Relaxed structures from a DFT study of the reaction O-H* + O-Mg(C5H5)* → (O)2Mg* + CpH (later ligand exchange; following O-H* + MgCp2 → O-Mg(C5H5)* + CpH; the grafted Mg is bonded to one O and two OH of the surface) on hydroxylated MgO(111), with 13.1 bridging OH per nm²

They can include metastable forms and reference structures, such as a clean host or a free molecule. Learned potentials proposed many of the starting structures, and made any amorphous part.

A slab (C5H28Mg37O48), relaxed in r2SCAN+rVV10 with the first 36 atoms held:
118
Lattice="10.2758 0 0 -5.1379 8.8991 0 0 0 25" pbc="T T F"
H 0.854 1.482 6
H 5.992 1.482 6
H 3.423 2.966 6
H 8.561 2.966 6
H 0.854 4.449 6
H 5.992 4.449 6
H -1.714 5.932 6
H 3.423 5.932 6
H 0.854 7.415 6
H 5.992 7.415 6
H -1.715 8.898 6
H 3.424 8.898 6
O 0.855 1.48 6.954
O 5.993 1.48 6.954
O 3.424 2.963 6.954
O 8.562 2.963 6.954
O 0.855 4.446 6.954
O 5.993 4.446 6.954
O -1.714 5.929 6.954
O 3.424 5.929 6.954
O 0.855 7.412 6.954
O 5.993 7.412 6.954
O -1.714 8.896 6.954
O 3.424 8.896 6.954
Mg 2.567 1.48 8.017
Mg 7.705 1.48 8.017
Mg -0.002 2.963 8.017
Mg 5.136 2.963 8.017
Mg 2.567 4.446 8.017
Mg 7.705 4.446 8.017
Mg -0.002 5.93 8.017
Mg 5.136 5.93 8.017
Mg -2.57 7.413 8.017
Mg 2.567 7.413 8.017
Mg -0.002 8.896 8.017
Mg 5.136 8.896 8.017
O 4.277 1.482 9.233
O 9.418 1.479 9.236
O 1.711 2.964 9.236
O 6.849 2.963 9.236
O -0.86 4.444 9.233
O 4.28 4.447 9.236
O 1.713 5.931 9.234
O 6.849 5.929 9.238
O -0.859 7.413 9.231
O 4.285 7.413 9.234
O -3.427 8.897 9.237
O 1.713 8.895 9.234
Mg 0.86 1.478 10.448
Mg 5.987 1.481 10.444
Mg 3.42 2.958 10.445
Mg 8.558 2.969 10.445
Mg 0.849 4.445 10.444
Mg 5.997 4.449 10.448
Mg 3.423 5.931 10.439
Mg -4.27 7.413 10.448
Mg 0.847 7.413 10.446
Mg 3.423 8.895 10.438
Mg -1.712 5.938 10.463
Mg -1.712 8.888 10.463
O 5.133 0.007 11.638
O -0.005 5.92 11.638
O 10.274 0.001 11.665
O 2.563 1.482 11.668
O 7.703 1.474 11.661
O -0.006 2.96 11.655
O 5.132 2.967 11.655
O 7.701 4.445 11.669
O 2.565 4.453 11.662
O 5.136 5.925 11.666
O -2.571 7.413 11.67
O 2.601 7.413 11.66
Mg 9.398 1.484 12.834
Mg 4.26 4.443 12.835
Mg 4.311 7.413 12.834
Mg 4.274 1.483 12.885
Mg 1.693 2.952 12.888
Mg 6.831 2.975 12.888
Mg -0.864 4.443 12.886
Mg -3.407 5.94 12.904
Mg 1.663 5.933 12.855
Mg -3.407 8.887 12.902
Mg 1.663 8.894 12.853
Mg -0.768 7.413 12.962
O 5.985 1.5 13.933
O 8.545 2.937 13.934
O 3.407 2.99 13.934
O 0.848 4.428 13.933
O 5.976 7.414 13.943
O 3.431 0.008 13.955
O 0.799 1.449 13.95
O 5.937 4.478 13.953
O -1.707 5.92 13.956
O 0.947 7.414 13.963
O 3.404 6.007 14.071
O 3.403 8.823 14.066
H 9.067 0.315 14.769
H 3.939 5.618 14.768
H 6.015 1.32 14.871
H 0.94 1.562 14.888
H -1.685 2.968 14.887
H 3.456 2.953 14.887
H 6.074 4.348 14.889
H 0.874 4.599 14.872
H -1.577 5.976 14.9
H 5.967 7.415 14.898
H -1.57 8.849 14.898
Mg 2.371 7.417 15.204
H 9.519 0.094 17.14
H 4.715 6.332 17.101
C 3.769 6.853 17.173
C 3.593 8.254 17.191
C 2.496 6.249 17.319
C 2.211 8.521 17.344
H 6.895 0.6 17.429
H 2.299 5.187 17.376
C 1.534 7.281 17.431
H 0.471 7.146 17.566

A slab (C5H28Mg37O48), relaxed in r2SCAN+rVV10 with the first 36 atoms held:
118
Lattice="10.2758 0 0 -5.1379 8.8991 0 0 0 25" pbc="T T F"
H 0.854 1.482 6
H 5.992 1.482 6
H 3.423 2.966 6
H 8.561 2.966 6
H 0.854 4.449 6
H 5.992 4.449 6
H -1.714 5.932 6
H 3.423 5.932 6
H 0.854 7.415 6
H 5.992 7.415 6
H -1.714 8.898 6
H 3.424 8.898 6
O 0.855 1.48 6.954
O 5.993 1.48 6.954
O 3.424 2.963 6.954
O 8.562 2.963 6.954
O 0.855 4.446 6.954
O 5.993 4.446 6.954
O -1.714 5.929 6.954
O 3.424 5.929 6.954
O 0.855 7.412 6.954
O 5.993 7.412 6.954
O -1.714 8.896 6.954
O 3.424 8.896 6.954
Mg 2.567 1.48 8.016
Mg 7.705 1.48 8.016
Mg -0.002 2.963 8.016
Mg 5.136 2.963 8.016
Mg 2.567 4.446 8.016
Mg 7.705 4.446 8.016
Mg -0.002 5.93 8.016
Mg 5.136 5.93 8.016
Mg -2.57 7.413 8.016
Mg 2.567 7.413 8.016
Mg -0.002 8.896 8.016
Mg 5.136 8.896 8.016
O 4.279 1.477 9.232
O 9.419 1.48 9.237
O 1.711 2.963 9.236
O 6.85 2.962 9.231
O -0.855 4.445 9.232
O 4.28 4.449 9.234
O 1.712 5.93 9.236
O 6.847 5.931 9.234
O -0.858 7.413 9.236
O 4.277 7.417 9.234
O -3.428 8.895 9.236
O 1.71 8.896 9.237
Mg 8.555 0.008 10.448
Mg 0.851 1.483 10.447
Mg 3.425 2.957 10.443
Mg 0.852 4.441 10.444
Mg 5.996 4.44 10.445
Mg -1.71 5.925 10.443
Mg 3.425 5.93 10.438
Mg 0.854 7.418 10.448
Mg 5.992 7.411 10.438
Mg -1.708 8.896 10.444
Mg 5.999 1.486 10.462
Mg 8.553 2.961 10.462
O 5.129 2.955 11.637
O -2.56 4.448 11.637
O 2.566 1.474 11.655
O 7.705 1.48 11.67
O 0.002 2.96 11.668
O 2.575 4.448 11.662
O 0.004 5.928 11.655
O 5.12 5.959 11.66
O -2.575 7.407 11.662
O 2.564 7.41 11.666
O -5.135 8.897 11.666
O -0.001 8.892 11.668
Mg 1.718 5.91 12.834
Mg 4.265 7.439 12.835
Mg -3.414 8.88 12.834
Mg 6.848 0.019 12.903
Mg 4.28 1.473 12.885
Mg 9.4 1.493 12.902
Mg 1.71 2.942 12.887
Mg -0.852 4.442 12.884
Mg 4.306 4.406 12.853
Mg 6.871 5.886 12.853
Mg -0.839 7.402 12.888
Mg 6.804 3.04 12.96
O 0.855 1.417 13.95
O 3.411 2.948 13.932
O 0.886 4.446 13.934
O -1.694 5.932 13.932
O -1.73 8.868 13.934
O 3.432 8.881 13.943
O 5.979 1.481 13.954
O -1.708 2.974 13.954
O 5.947 4.524 13.962
O 0.911 7.38 13.951
O 3.5 5.95 14.071
O 5.939 7.355 14.069
H 2.895 6.22 14.768
H -4.251 8.004 14.773
H 3.418 0.032 14.887
H 0.886 1.597 14.887
H 5.96 1.631 14.897
H 3.545 3.061 14.871
H 8.448 3.067 14.897
H 0.832 4.47 14.886
H -1.862 5.869 14.871
H 0.734 7.438 14.888
H 3.441 8.877 14.898
Mg 5.236 5.754 15.204
H 3.085 7.143 17.118
C 4.028 6.616 17.184
C 5.309 7.209 17.201
H -4.757 8.269 17.152
C 4.191 5.215 17.32
C 6.268 6.177 17.346
H 3.395 4.485 17.373
C 5.575 4.946 17.426
H -2.938 6.31 17.428
H 6.025 3.972 17.548

A slab (C5H28Mg37O48), relaxed in r2SCAN+rVV10 with the first 36 atoms held:
118
Lattice="10.2758 0 0 -5.1379 8.8991 0 0 0 25" pbc="T T F"
H 0.854 1.482 6
H 5.992 1.482 6
H 3.423 2.966 6
H 8.561 2.966 6
H 0.854 4.449 6
H 5.992 4.449 6
H -1.714 5.932 6
H 3.423 5.932 6
H 0.854 7.415 6
H 5.992 7.415 6
H -1.715 8.898 6
H 3.424 8.898 6
O 0.855 1.48 6.954
O 5.993 1.48 6.954
O 3.424 2.963 6.954
O 8.562 2.963 6.954
O 0.855 4.446 6.954
O 5.993 4.446 6.954
O -1.714 5.929 6.954
O 3.424 5.929 6.954
O 0.855 7.412 6.954
O 5.993 7.412 6.954
O -1.714 8.896 6.954
O 3.424 8.896 6.954
Mg 2.567 1.48 8.017
Mg 7.705 1.48 8.017
Mg -0.002 2.963 8.017
Mg 5.136 2.963 8.017
Mg 2.567 4.446 8.017
Mg 7.705 4.446 8.017
Mg -0.002 5.93 8.017
Mg 5.136 5.93 8.017
Mg -2.57 7.413 8.017
Mg 2.567 7.413 8.017
Mg -0.002 8.896 8.017
Mg 5.136 8.896 8.017
O 6.848 0 9.233
O 4.279 1.481 9.236
O 9.418 1.481 9.238
O 1.709 2.959 9.235
O 6.849 2.964 9.237
O -0.857 4.446 9.236
O 4.278 4.445 9.234
O -3.424 5.931 9.233
O 1.711 5.927 9.234
O -0.857 7.413 9.237
O 4.281 7.414 9.232
O -3.426 8.896 9.238
Mg 0.849 1.469 10.449
Mg 5.999 1.481 10.444
Mg 3.423 2.965 10.438
Mg 8.561 2.958 10.448
Mg 0.856 4.446 10.439
Mg 5.997 4.451 10.443
Mg -1.717 5.935 10.444
Mg 3.427 5.936 10.446
Mg 0.857 7.419 10.443
Mg -1.718 8.893 10.448
Mg 5.985 7.416 10.462
Mg 3.43 8.89 10.462
O 5.147 5.928 11.637
O 2.561 7.421 11.638
O 5.135 0.003 11.656
O 2.572 1.479 11.667
O 7.706 1.485 11.669
O -0.005 2.966 11.667
O 5.132 2.969 11.662
O -2.565 4.449 11.656
O 2.551 4.418 11.661
O 0.006 5.929 11.663
O -2.567 7.416 11.669
O 5.136 8.896 11.671
Mg 4.294 1.497 12.835
Mg 1.696 2.938 12.835
Mg -0.851 4.466 12.835
Mg 6.849 0.004 12.886
Mg 9.416 1.458 12.903
Mg 6.868 2.974 12.888
Mg 4.303 4.49 12.853
Mg -3.421 5.934 12.886
Mg 1.738 5.97 12.854
Mg -0.858 7.435 12.888
Mg -3.445 8.884 12.903
Mg 4.236 7.336 12.96
O 0.863 1.496 13.944
O 5.978 1.508 13.934
O 6.013 4.443 13.933
O -1.682 5.931 13.935
O 0.842 7.429 13.933
O 3.424 0.062 13.952
O -1.659 2.996 13.952
O 3.379 5.851 13.962
O 5.999 7.401 13.955
O 3.411 8.895 13.955
O 3.369 3.019 14.07
O 0.932 4.428 14.073
H 3.436 2.361 14.768
H 0.327 4.163 14.771
H 0.862 1.496 14.899
H 5.982 1.45 14.887
H 8.439 2.934 14.889
H 5.846 4.503 14.872
H -1.737 5.907 14.888
H 0.978 7.315 14.872
H 5.877 7.307 14.898
H 3.389 8.744 14.898
H -1.681 8.777 14.889
Mg 2.672 4.622 15.205
H 2.701 2.072 17.126
C 2.619 3.149 17.189
H 0.417 3.478 17.153
C 1.417 3.889 17.202
C 3.696 4.06 17.324
C 1.747 5.259 17.343
H 4.745 3.8 17.38
C 3.156 5.362 17.426
H 1.045 6.078 17.418
H 3.719 6.276 17.545

A slab (H22Mg37O48), relaxed in r2SCAN+rVV10 with the first 36 atoms held:
107
Lattice="10.2758 0 0 -5.1379 8.8991 0 0 0 25" pbc="T T F"
H 0.854 1.482 6
H 5.992 1.482 6
H 3.423 2.966 6
H 8.561 2.966 6
H 0.854 4.449 6
H 5.992 4.449 6
H -1.714 5.932 6
H 3.423 5.932 6
H 0.854 7.415 6
H 5.992 7.415 6
H -1.715 8.898 6
H 3.424 8.898 6
O 0.855 1.48 6.954
O 5.993 1.48 6.954
O 3.424 2.963 6.954
O 8.562 2.963 6.954
O 0.855 4.446 6.954
O 5.993 4.446 6.954
O -1.714 5.929 6.954
O 3.424 5.929 6.954
O 0.855 7.412 6.954
O 5.993 7.412 6.954
O -1.714 8.896 6.954
O 3.424 8.896 6.954
Mg 2.567 1.48 8.017
Mg 7.705 1.48 8.017
Mg -0.002 2.963 8.017
Mg 5.136 2.963 8.017
Mg 2.567 4.446 8.017
Mg 7.705 4.446 8.017
Mg -0.002 5.93 8.017
Mg 5.136 5.93 8.017
Mg -2.57 7.413 8.017
Mg 2.567 7.413 8.017
Mg -0.002 8.896 8.017
Mg 5.136 8.896 8.017
O 1.713 -0.001 9.241
O 4.278 1.482 9.24
O 9.416 1.478 9.234
O 1.711 2.959 9.234
O 6.847 2.964 9.238
O -0.859 4.447 9.231
O 4.282 4.445 9.233
O -3.424 5.932 9.236
O 1.713 5.927 9.233
O -0.859 7.415 9.235
O 4.281 7.413 9.232
O 1.711 8.897 9.234
Mg 0.847 1.472 10.445
Mg 6.002 1.48 10.442
Mg 3.421 2.964 10.44
Mg 0.847 4.45 10.438
Mg 6.003 4.452 10.442
Mg 3.426 5.936 10.441
Mg 0.855 7.415 10.442
Mg -1.719 8.893 10.447
Mg -1.713 2.969 10.457
Mg -1.713 5.925 10.456
Mg 5.986 7.414 10.462
Mg 3.429 8.888 10.458
O -0.01 2.96 11.638
O 2.579 4.422 11.649
O 0 5.939 11.644
O 5.144 5.93 11.643
O 5.136 0.005 11.652
O 2.57 1.488 11.695
O 7.703 1.48 11.662
O 5.125 2.97 11.672
O -2.567 4.448 11.667
O -2.569 7.418 11.671
O 2.563 7.41 11.653
O 5.135 8.891 11.668
Mg 4.311 1.488 12.831
Mg 1.633 2.98 12.826
Mg 4.312 4.493 12.82
Mg 6.856 0.003 12.882
Mg 9.413 1.461 12.873
Mg 6.876 2.972 12.893
Mg -0.789 4.461 12.943
Mg -3.412 5.922 12.89
Mg 1.698 5.944 12.855
Mg -0.864 7.43 12.864
Mg -3.451 8.879 12.904
Mg 4.236 7.334 12.96
O 0.865 1.483 13.942
O 5.983 1.496 13.922
O -1.695 2.957 13.938
O 5.987 4.431 13.924
O -1.708 5.965 13.949
O 0.831 7.446 13.926
O 5.993 7.394 13.948
O 3.423 8.888 13.947
O 3.414 0.078 13.966
O 0.893 4.446 14.018
O 3.408 5.833 14.017
O 3.344 2.925 14.237
H 3.073 2.061 14.583
H 5.956 1.533 14.875
H 0.657 1.579 14.868
H -1.617 3.006 14.888
H 5.871 4.527 14.866
H -1.557 5.853 14.885
H 0.922 7.312 14.866
H 5.918 7.32 14.896
H -1.606 8.685 14.868
H 3.373 8.799 14.896
Mg 2.489 4.528 14.951

A slab (H22Mg37O48), relaxed in r2SCAN+rVV10 with the first 36 atoms held:
107
Lattice="10.2758 0 0 -5.1379 8.8991 0 0 0 25" pbc="T T F"
H 0.854 1.482 6
H 5.992 1.482 6
H 3.423 2.966 6
H 8.561 2.966 6
H 0.854 4.449 6
H 5.992 4.449 6
H -1.714 5.932 6
H 3.423 5.932 6
H 0.854 7.415 6
H 5.992 7.415 6
H -1.714 8.898 6
H 3.424 8.898 6
O 0.855 1.48 6.954
O 5.993 1.48 6.954
O 3.424 2.963 6.954
O 8.562 2.963 6.954
O 0.855 4.446 6.954
O 5.993 4.446 6.954
O -1.714 5.929 6.954
O 3.424 5.929 6.954
O 0.855 7.412 6.954
O 5.993 7.412 6.954
O -1.714 8.896 6.954
O 3.424 8.896 6.954
Mg 2.567 1.48 8.016
Mg 7.705 1.48 8.016
Mg -0.002 2.963 8.016
Mg 5.136 2.963 8.016
Mg 2.567 4.446 8.016
Mg 7.705 4.446 8.016
Mg -0.002 5.93 8.016
Mg 5.136 5.93 8.016
Mg -2.57 7.413 8.016
Mg 2.567 7.413 8.016
Mg -0.002 8.896 8.016
Mg 5.136 8.896 8.016
O 4.281 1.48 9.233
O 9.418 1.483 9.241
O 1.706 2.961 9.233
O 6.851 2.963 9.234
O -0.855 4.446 9.241
O 4.278 4.448 9.233
O 1.707 5.93 9.234
O 6.851 5.929 9.234
O -0.857 7.411 9.238
O 4.281 7.415 9.232
O -3.428 8.895 9.232
O 1.711 8.897 9.236
Mg 0.849 1.469 10.447
Mg 3.43 2.958 10.437
Mg 8.561 2.957 10.449
Mg 0.856 4.444 10.44
Mg 5.995 4.448 10.443
Mg -1.719 5.938 10.442
Mg 3.428 5.936 10.443
Mg 0.853 7.425 10.442
Mg 3.427 0.002 10.458
Mg 5.988 1.478 10.458
Mg 5.983 7.414 10.457
Mg 3.429 8.89 10.462
O 2.567 1.472 11.64
O 5.145 2.969 11.646
O 2.54 4.443 11.648
O 2.565 7.42 11.643
O 5.136 0 11.667
O 7.708 1.484 11.671
O 0.003 2.972 11.696
O -2.564 4.451 11.653
O 0.009 5.923 11.673
O 5.135 5.924 11.655
O -2.571 7.413 11.661
O 5.134 8.894 11.666
Mg 1.766 2.905 12.828
Mg -0.869 4.478 12.833
Mg 1.733 5.981 12.819
Mg 6.836 0.007 12.891
Mg 4.257 1.549 12.948
Mg 9.415 1.451 12.902
Mg 6.865 2.97 12.866
Mg 4.298 4.441 12.854
Mg -3.426 5.942 12.884
Mg -0.863 7.441 12.892
Mg -3.442 8.883 12.872
Mg 4.231 7.331 12.965
O 3.407 0.011 13.94
O 0.851 1.493 13.943
O 6.031 4.446 13.929
O -1.697 5.931 13.924
O 0.843 7.401 13.926
O 5.985 7.41 13.948
O 3.408 8.888 13.95
O 6.02 1.504 13.953
O -1.641 2.997 13.967
O 3.404 2.998 14.019
O 3.344 5.868 14.018
O 0.859 4.355 14.241
H 0.25 3.682 14.581
H 3.414 0.082 14.891
H 1.036 1.348 14.868
H 5.856 1.566 14.891
H 8.327 2.95 14.87
H 5.868 4.449 14.868
H -1.653 5.917 14.877
H 0.971 7.346 14.869
H 5.941 7.32 14.897
H 3.38 8.797 14.899
Mg 2.676 4.419 14.951

A slab (H22Mg37O48), relaxed in r2SCAN+rVV10 with the first 36 atoms held:
107
Lattice="10.2758 0 0 -5.1379 8.8991 0 0 0 25" pbc="T T F"
H 0.854 1.482 6
H 5.992 1.482 6
H 3.423 2.966 6
H 8.561 2.966 6
H 0.854 4.449 6
H 5.992 4.449 6
H -1.714 5.932 6
H 3.423 5.932 6
H 0.854 7.415 6
H 5.992 7.415 6
H -1.715 8.898 6
H 3.424 8.898 6
O 0.855 1.48 6.954
O 5.993 1.48 6.954
O 3.424 2.963 6.954
O 8.562 2.963 6.954
O 0.855 4.446 6.954
O 5.993 4.446 6.954
O -1.714 5.929 6.954
O 3.424 5.929 6.954
O 0.855 7.412 6.954
O 5.993 7.412 6.954
O -1.714 8.896 6.954
O 3.424 8.896 6.954
Mg 2.567 1.48 8.017
Mg 7.705 1.48 8.017
Mg -0.002 2.963 8.017
Mg 5.136 2.963 8.017
Mg 2.567 4.446 8.017
Mg 7.705 4.446 8.017
Mg -0.002 5.93 8.017
Mg 5.136 5.93 8.017
Mg -2.57 7.413 8.017
Mg 2.567 7.413 8.017
Mg -0.002 8.896 8.017
Mg 5.136 8.896 8.017
O 1.713 -0.001 9.241
O 4.278 1.482 9.24
O 9.416 1.478 9.234
O 1.711 2.959 9.235
O 6.847 2.964 9.238
O -0.859 4.447 9.231
O 4.282 4.445 9.233
O -3.424 5.932 9.235
O 1.713 5.928 9.232
O -0.859 7.415 9.234
O 4.28 7.413 9.233
O 1.711 8.897 9.234
Mg 0.847 1.472 10.445
Mg 6.002 1.48 10.441
Mg 3.42 2.964 10.439
Mg 0.847 4.45 10.438
Mg 6.003 4.452 10.442
Mg 3.426 5.936 10.441
Mg 0.855 7.415 10.442
Mg -1.719 8.893 10.447
Mg -1.712 2.969 10.456
Mg -1.713 5.925 10.456
Mg 5.986 7.414 10.462
Mg 3.43 8.888 10.458
O -0.011 2.959 11.638
O 2.579 4.422 11.648
O 0 5.939 11.644
O 5.144 5.931 11.643
O 5.136 0.005 11.652
O 2.571 1.488 11.694
O 7.703 1.48 11.661
O 5.125 2.97 11.672
O -2.567 4.448 11.667
O -2.569 7.418 11.671
O 2.563 7.41 11.653
O 5.135 8.891 11.667
Mg 4.311 1.488 12.831
Mg 1.633 2.981 12.826
Mg 4.312 4.492 12.82
Mg 6.856 0.003 12.882
Mg 9.412 1.461 12.873
Mg 6.876 2.972 12.892
Mg -0.789 4.461 12.945
Mg -3.412 5.923 12.89
Mg 1.698 5.944 12.854
Mg -0.863 7.43 12.863
Mg -3.451 8.88 12.902
Mg 4.236 7.333 12.962
O 0.865 1.483 13.941
O 5.983 1.496 13.922
O -1.694 2.957 13.939
O 5.988 4.431 13.924
O 0.831 7.447 13.926
O 5.993 7.395 13.948
O 3.423 8.888 13.947
O 3.414 0.08 13.967
O 0.894 4.447 14.017
O 3.408 5.832 14.016
O -1.707 5.965 13.95
O 3.344 2.924 14.236
H 3.077 2.059 14.582
H 5.95 1.522 14.874
H 0.657 1.581 14.867
H -1.633 2.999 14.89
H 5.872 4.523 14.866
H -1.564 5.85 14.887
H 0.917 7.303 14.865
H 5.921 7.325 14.897
H -1.61 8.682 14.867
H 3.369 8.801 14.896
Mg 2.49 4.527 14.951
